Relaxed structures from a DFT study of Mn on Zn's site at the prismatic stacking fault on (11-20) in ZnO (P63mc)

They can include metastable forms and reference structures, such as a clean host or a free molecule. Learned potentials proposed many of the starting structures, and made any amorphous part.

A guest at one site (MnO120Zn119, net moment 5 μB), relaxed in r2SCAN:
240
Lattice="10.4233 0 0 0 11.2085 0 -2.6058 0 24.4823" pbc="T T T"
Zn 0.001 0.935 0.688
O 3.234 0.934 0.69
Zn 5.212 0.933 0.691
O 8.446 0.935 0.692
O 0.629 4.669 0.675
Zn 2.606 4.669 0.688
O 5.842 4.669 0.689
Zn 7.819 4.67 0.688
Zn 0.002 6.536 0.686
O 3.235 6.537 0.691
Zn 5.213 6.537 0.691
O 8.447 6.538 0.69
O 0.629 10.277 0.686
Zn 2.608 10.274 0.69
O 5.84 10.274 0.691
Zn 7.818 10.276 0.69
O 0.625 1.866 2.31
Zn 2.604 1.867 2.308
O 5.843 1.865 2.309
Zn 7.822 1.868 2.31
Zn 0.001 3.737 2.29
O 3.237 3.732 2.302
Zn 5.213 3.732 2.304
O 8.445 3.738 2.31
O 0.629 7.478 2.298
Zn 2.607 7.473 2.307
O 5.842 7.471 2.308
Zn 7.819 7.473 2.307
Zn -0.001 9.341 2.3
O 3.236 9.341 2.307
Zn 5.214 9.339 2.308
O 8.444 9.341 2.308
Zn 0.001 0.915 3.921
O 3.237 0.93 3.921
Zn 5.213 0.927 3.922
O 8.445 0.933 3.93
O 0.649 4.696 3.877
Zn 2.623 4.677 3.917
O 5.824 4.669 3.925
Zn 7.801 4.675 3.92
Zn 0.001 6.55 3.916
O 3.237 6.548 3.928
Zn 5.213 6.543 3.928
O 8.445 6.538 3.926
O 0.629 10.258 3.923
Zn 2.607 10.271 3.926
O 5.841 10.269 3.928
Zn 7.819 10.272 3.928
O 0.65 1.803 5.548
Zn 2.623 1.857 5.547
O 5.824 1.858 5.548
Zn 7.801 1.861 5.547
Mn 0.005 3.731 5.546
O 3.224 3.738 5.548
Zn 5.21 3.731 5.547
O 8.388 3.739 5.548
O 0.626 7.463 5.548
Zn 2.605 7.476 5.547
O 5.844 7.469 5.548
Zn 7.823 7.473 5.547
Zn 0.004 9.334 5.547
O 3.234 9.344 5.548
Zn 5.213 9.336 5.547
O 8.448 9.342 5.548
Zn 0.001 0.904 7.169
O 3.239 0.936 7.173
Zn 5.213 0.918 7.167
O 8.447 0.939 7.163
O 0.651 4.688 7.216
Zn 2.623 4.686 7.173
O 5.825 4.663 7.169
Zn 7.8 4.685 7.17
Zn 0.001 6.539 7.173
Zn 5.213 6.534 7.162
O 8.447 6.545 7.167
O 3.239 6.554 7.166
O 0.631 10.25 7.172
Zn 2.606 10.28 7.164
O 5.843 10.262 7.166
Zn 7.819 10.28 7.162
O 0.638 1.856 8.778
Zn 2.615 1.875 8.795
O 5.856 1.856 8.779
Zn 7.832 1.876 8.792
Zn 0.011 3.726 8.811
O 3.249 3.74 8.786
Zn 5.223 3.722 8.8
O 8.457 3.746 8.778
O 0.642 7.467 8.791
Zn 2.617 7.481 8.797
O 5.855 7.462 8.781
Zn 7.83 7.481 8.797
Zn 0.01 9.33 8.804
O 3.249 9.348 8.782
Zn 5.224 9.329 8.796
O 8.457 9.349 8.781
Zn 0.03 0.968 10.383
O 3.271 0.994 10.389
Zn 5.241 0.967 10.381
O 8.483 0.995 10.387
O 0.666 4.603 10.404
Zn 2.635 4.633 10.385
O 5.879 4.608 10.39
Zn 7.849 4.635 10.383
Zn 0.032 6.566 10.386
O 3.271 6.594 10.388
Zn 5.241 6.568 10.38
O 8.484 6.595 10.388
O 0.666 10.218 10.392
Zn 2.637 10.241 10.381
O 5.877 10.215 10.388
Zn 7.847 10.242 10.381
O 0.666 0.996 12.252
Zn 2.636 0.968 12.259
O 5.877 0.995 12.25
Zn 7.847 0.968 12.258
Zn 0.029 4.638 12.269
O 3.273 4.61 12.254
Zn 5.243 4.637 12.26
O 8.482 4.611 12.253
O 0.666 6.598 12.255
Zn 2.637 6.57 12.259
O 5.877 6.599 12.25
Zn 7.848 6.572 12.258
Zn 0.03 10.243 12.261
O 3.271 10.215 12.252
Zn 5.242 10.242 12.259
O 8.483 10.216 12.251
Zn 0.012 1.878 13.846
Zn 5.224 1.877 13.844
Zn 2.619 3.726 13.846
Zn 7.829 3.726 13.846
Zn 0.012 7.483 13.846
Zn 5.224 7.482 13.843
Zn 2.618 9.331 13.844
Zn 7.829 9.331 13.843
O 3.248 1.858 13.86
O 8.459 1.859 13.859
O 0.643 3.744 13.866
O 5.853 3.745 13.86
O 3.248 7.463 13.859
O 8.459 7.464 13.858
O 5.853 9.35 13.858
O 0.642 9.351 13.86
O 0.631 0.941 15.472
Zn 2.607 0.923 15.475
O 5.843 0.941 15.47
Zn 7.819 0.923 15.474
Zn 0.001 4.682 15.479
O 3.237 4.663 15.472
Zn 5.213 4.681 15.475
O 8.449 4.663 15.471
O 0.631 6.547 15.472
Zn 2.607 6.528 15.475
O 5.843 6.546 15.47
Zn 7.819 6.528 15.474
Zn 0.001 10.285 15.476
O 3.237 10.266 15.471
Zn 5.213 10.285 15.474
O 8.449 10.267 15.47
Zn 0.002 1.872 17.088
O 3.235 1.865 17.087
Zn 5.214 1.871 17.087
O 8.447 1.865 17.086
O 0.63 3.739 17.089
Zn 2.608 3.732 17.088
O 5.841 3.739 17.087
Zn 7.819 3.732 17.086
Zn 0.002 7.476 17.089
O 3.236 7.469 17.087
Zn 5.214 7.476 17.087
O 8.447 7.469 17.086
O 0.63 9.343 17.087
Zn 2.608 9.337 17.088
O 5.841 9.343 17.086
Zn 7.819 9.337 17.087
O 0.629 0.935 18.705
Zn 2.607 0.932 18.705
O 5.841 0.935 18.704
Zn 7.819 0.932 18.704
O -1.976 4.669 18.702
Zn 0.002 4.672 18.706
O 3.235 4.669 18.705
Zn 5.213 4.672 18.704
O 0.629 6.539 18.705
Zn 2.607 6.537 18.705
O 5.841 6.539 18.704
Zn 7.819 6.537 18.703
O -1.977 10.273 18.703
Zn 0.002 10.276 18.705
O 3.235 10.273 18.705
Zn 5.213 10.276 18.705
O -1.977 1.867 20.32
Zn 0.001 1.868 20.322
O 3.235 1.867 20.322
Zn 5.213 1.868 20.322
O 0.629 3.736 20.321
Zn 2.607 3.735 20.321
O 5.84 3.736 20.321
Zn 7.818 3.734 20.317
O -1.977 7.472 20.319
Zn 0.001 7.473 20.322
O 3.235 7.472 20.322
Zn 5.213 7.473 20.321
O 0.629 9.34 20.322
Zn 2.607 9.339 20.322
O 5.841 9.34 20.321
Zn 7.819 9.339 20.32
O 0.629 0.933 21.938
Zn 2.607 0.933 21.939
O 5.84 0.933 21.939
Zn 7.819 0.932 21.936
O -1.976 4.671 21.932
Zn 0.002 4.671 21.937
O 3.235 4.67 21.938
Zn 5.212 4.671 21.937
O 0.629 6.538 21.939
Zn 2.607 6.538 21.939
O 5.84 6.538 21.939
Zn 7.819 6.538 21.936
O -1.977 10.274 21.937
Zn 0.001 10.274 21.939
O 3.235 10.274 21.939
Zn 5.213 10.274 21.939
Zn 7.817 3.734 23.545
O -1.977 1.867 23.553
Zn 0.002 1.868 23.555
O 3.234 1.867 23.556
Zn 5.212 1.867 23.556
O 0.63 3.735 23.553
Zn 2.607 3.735 23.554
O 5.839 3.735 23.554
O -1.977 7.473 23.552
Zn 0.002 7.472 23.556
O 3.235 7.472 23.557
Zn 5.213 7.472 23.556
O 0.629 9.34 23.556
Zn 2.607 9.339 23.556
O 5.84 9.34 23.556
Zn 7.819 9.34 23.553

A guest at one site (MnO120Zn119, net moment 5 μB), relaxed in r2SCAN:
240
Lattice="10.4233 0 0 0 11.2085 0 -2.6058 0 24.4823" pbc="T T T"
Zn 0 0.93 0.701
O 3.232 0.934 0.693
Zn 5.212 0.918 0.702
O 8.447 0.931 0.703
O 0.611 4.672 0.699
Zn 2.588 4.676 0.703
O 5.86 4.699 0.747
Zn 7.833 4.677 0.707
Zn 0.001 6.546 0.696
O 3.232 6.539 0.697
O 8.447 6.548 0.696
Zn 5.212 6.553 0.707
O 0.629 10.272 0.696
Zn 2.607 10.272 0.695
O 5.84 10.261 0.701
Zn 7.817 10.272 0.697
O 0.631 1.867 2.315
Zn 2.609 1.869 2.313
O 5.836 1.868 2.314
Zn 7.815 1.868 2.315
Zn 0.001 3.733 2.32
O 3.232 3.739 2.314
Zn 5.212 3.738 2.333
O 8.447 3.733 2.322
O 0.629 7.473 2.316
Zn 2.607 7.474 2.316
O 5.84 7.479 2.326
Zn 7.818 7.475 2.317
Zn 0.001 9.34 2.315
O 3.232 9.343 2.315
Zn 5.21 9.342 2.323
O 8.447 9.342 2.317
Zn 0 0.933 3.932
O 3.234 0.937 3.932
Zn 5.212 0.935 3.935
O 8.445 0.936 3.934
O 0.629 4.669 3.934
Zn 2.607 4.672 3.934
O 5.84 4.669 3.949
Zn 7.817 4.672 3.936
Zn 0.001 6.537 3.932
O 3.235 6.54 3.933
Zn 5.213 6.536 3.937
O 8.446 6.539 3.933
O 0.628 10.274 3.933
Zn 2.605 10.278 3.933
O 5.84 10.277 3.937
Zn 7.819 10.277 3.933
Zn 2.606 1.872 5.55
Zn 2.607 7.477 5.55
Zn 0.001 9.337 5.55
O 0.628 1.865 5.551
O 5.841 1.865 5.554
Zn 7.819 1.872 5.551
Zn 0.001 3.733 5.551
O 3.233 3.739 5.552
Zn 5.211 3.731 5.561
O 8.447 3.74 5.554
O 0.629 7.469 5.55
O 5.841 7.471 5.555
Zn 7.819 7.476 5.55
O 3.234 9.344 5.55
Zn 5.213 9.338 5.552
O 8.446 9.344 5.551
Zn 0 0.923 7.163
O 3.236 0.942 7.166
Zn 5.212 0.923 7.165
O 8.448 0.942 7.168
O 0.63 4.663 7.168
Zn 2.606 4.682 7.164
O 5.843 4.664 7.174
Zn 7.818 4.682 7.165
Zn 0.001 6.528 7.163
O 3.236 6.547 7.167
Zn 5.212 6.528 7.165
O 8.448 6.547 7.167
O 0.63 10.267 7.167
Zn 2.606 10.285 7.163
O 5.842 10.267 7.169
Zn 7.818 10.285 7.163
O 0.641 1.859 8.779
Zn 2.617 1.878 8.793
O 5.853 1.859 8.78
Zn 7.829 1.878 8.794
Zn 0.011 3.727 8.794
O 3.246 3.745 8.778
Zn 5.222 3.726 8.798
O 8.459 3.745 8.78
O 0.641 7.464 8.778
Zn 2.617 7.482 8.793
O 5.853 7.464 8.781
Zn 7.829 7.482 8.794
Zn 0.011 9.331 8.793
O 3.247 9.35 8.778
Zn 5.223 9.331 8.795
O 8.459 9.35 8.779
Zn 0.029 0.967 10.379
O 3.271 0.994 10.386
Zn 5.241 0.967 10.38
O 8.482 0.994 10.387
O 0.665 4.611 10.386
Zn 2.635 4.638 10.378
O 5.877 4.611 10.388
Zn 7.847 4.638 10.38
Zn 0.029 6.572 10.379
O 3.271 6.599 10.385
Zn 5.241 6.572 10.38
O 8.482 6.599 10.387
O 0.665 10.215 10.386
Zn 2.635 10.241 10.378
O 5.877 10.215 10.387
Zn 7.847 10.241 10.379
O 0.665 0.994 12.249
O 5.877 0.994 12.249
O 3.271 4.611 12.247
O 8.483 4.611 12.249
O 0.665 6.599 12.249
O 5.877 6.599 12.25
O 3.271 10.215 12.248
O 8.482 10.215 12.249
Zn 2.635 0.967 12.255
Zn 7.847 0.967 12.257
Zn 0.029 4.638 12.256
Zn 5.241 4.638 12.257
Zn 2.635 6.572 12.255
Zn 7.847 6.572 12.257
Zn 0.029 10.241 12.256
Zn 5.241 10.241 12.257
Zn 0.011 1.878 13.842
Zn 5.223 1.878 13.842
Zn 2.616 3.726 13.838
Zn 7.829 3.726 13.841
Zn 0.011 7.482 13.841
Zn 5.223 7.482 13.842
Zn 2.617 9.331 13.84
Zn 7.829 9.331 13.842
O 3.247 1.859 13.855
O 8.458 1.859 13.857
O 0.64 3.745 13.856
O 5.853 3.745 13.856
O 3.247 7.464 13.855
O 8.459 7.464 13.857
O 0.641 9.35 13.857
O 5.853 9.35 13.857
O 0.63 0.942 15.469
Zn 2.606 0.923 15.47
O 5.842 0.942 15.468
Zn 7.818 0.923 15.472
Zn 0 4.682 15.471
O 3.237 4.664 15.462
Zn 5.212 4.682 15.471
O 8.448 4.663 15.468
O 0.63 6.547 15.468
Zn 2.606 6.528 15.47
O 5.842 6.547 15.469
Zn 7.818 6.528 15.473
Zn 0 10.285 15.472
O 3.236 10.267 15.466
Zn 5.212 10.285 15.472
O 8.448 10.267 15.469
Zn 0 1.872 17.085
O 3.235 1.865 17.081
Zn 5.213 1.872 17.085
O 8.446 1.865 17.085
O 0.627 3.739 17.083
Zn 2.605 3.731 17.074
O 5.841 3.739 17.082
Zn 7.819 3.733 17.084
Zn 0.001 7.477 17.085
O 3.235 7.471 17.081
Zn 5.213 7.476 17.086
O 8.446 7.469 17.085
O 0.629 9.344 17.085
Zn 2.607 9.338 17.083
O 5.841 9.344 17.085
Zn 7.819 9.337 17.086
O 0.628 0.937 18.703
Zn 2.606 0.935 18.7
O 5.839 0.936 18.702
Zn 7.817 0.933 18.703
O -1.976 4.669 18.701
Zn 0.001 4.672 18.701
O 3.234 4.669 18.686
Zn 5.212 4.672 18.7
O 0.629 6.54 18.702
Zn 2.608 6.536 18.698
O 5.84 6.539 18.703
Zn 7.818 6.537 18.703
O -1.978 10.274 18.703
Zn 0 10.278 18.702
O 3.235 10.277 18.698
Zn 5.213 10.277 18.703
O -1.975 1.867 20.32
Zn 0.003 1.869 20.323
O 3.23 1.868 20.321
Zn 5.209 1.868 20.32
O 0.626 3.739 20.321
Zn 2.606 3.738 20.303
O 5.842 3.733 20.314
Zn 7.818 3.733 20.316
O -1.977 7.473 20.319
Zn 0.001 7.474 20.319
O 3.234 7.479 20.309
Zn 5.212 7.475 20.319
O 0.626 9.343 20.32
Zn 2.604 9.342 20.312
O 5.841 9.342 20.319
Zn 7.819 9.34 20.32
O 0.626 0.934 21.942
Zn 2.606 0.918 21.933
O 5.841 0.931 21.933
Zn 7.818 0.93 21.935
O -1.995 4.672 21.936
Zn -0.018 4.676 21.932
O 3.254 4.699 21.888
Zn 5.228 4.677 21.929
O 0.626 6.539 21.938
O 5.842 6.548 21.94
Zn 7.818 6.546 21.94
Zn 2.606 6.553 21.928
O -1.977 10.272 21.94
Zn 0.001 10.272 21.94
O 3.234 10.261 21.934
Zn 5.212 10.272 21.938
O 3.254 1.809 23.559
O -1.995 1.863 23.559
Zn -0.018 1.859 23.559
Zn 5.228 1.856 23.559
O 0.569 3.737 23.559
Mn 2.609 3.737 23.559
O 5.828 3.737 23.559
Zn 7.814 3.737 23.559
O -1.975 7.474 23.559
Zn 0.003 7.472 23.559
O 3.23 7.469 23.559
Zn 5.209 7.474 23.559
O 0.629 9.341 23.559
Zn 2.608 9.34 23.559
O 5.839 9.343 23.559
Zn 7.817 9.341 23.559
